Relaxed surfaces of Sr4Pt (Cmce)

Miller indices refer to the conventional cell with roughly a = 8.6 Å, b = 15.0 Å, c = 7.1 Å. A slab's termination, or an adsorbate's site, needn't be the most stable one. Unless it was free, the lattice is the bulk crystal's, which may come from another functional.

A (010) slab with CO added as an adsorbate (1 C, 1 O, 4 Pt and 16 Sr atoms), relaxed in RPBE with the first 10 atoms held:
22
Lattice="7.0771 0 0 0 8.5034 0 0 0 27.8393" pbc="T T F"
Sr 1.658 0 6.359
Sr 1.88 4.252 6.359
Sr 5.308 2.126 7.593
Sr 5.308 6.378 7.593
Pt 7.068 0 8.803
Pt 3.548 4.252 8.803
Sr 1.769 2.126 10.041
Sr 1.769 6.378 10.041
Sr 5.44 0 11.358
Sr 5.175 4.252 11.358
Sr 1.598 4.123 13.995
Sr 1.964 8.395 13.988
Sr 5.175 2.173 15.357
Sr 5.463 6.371 15.365
Pt 3.593 8.419 16.549
Pt 0.057 4.092 16.561
Sr 1.505 1.691 17.801
Sr 2.001 6.096 17.768
O 0.47 7.96 18.986
Sr 5.069 0.202 19.184
Sr 5.759 4.593 19.21
C 6.953 6.849 19.255

A (010) slab (4 Pt and 16 Sr atoms), relaxed in RPBE with the first 10 atoms held:
20
Lattice="7.0771 0 0 0 8.5034 0 0 0 27.8393" pbc="T T F"
Sr 1.658 0 6.359
Sr 1.88 4.252 6.359
Sr 5.308 2.126 7.593
Sr 5.308 6.378 7.593
Pt 7.068 0 8.803
Pt 3.548 4.252 8.803
Sr 1.769 2.126 10.041
Sr 1.769 6.378 10.041
Sr 5.44 0 11.358
Sr 5.175 4.252 11.358
Sr 1.887 0 13.986
Sr 1.622 4.252 13.996
Sr 5.291 2.124 15.305
Sr 5.291 6.379 15.305
Pt 3.509 0 16.541
Pt 7.062 4.252 16.546
Sr 1.743 2.122 17.759
Sr 1.743 6.381 17.759
Sr 5.167 0 18.989
Sr 5.385 4.252 18.983
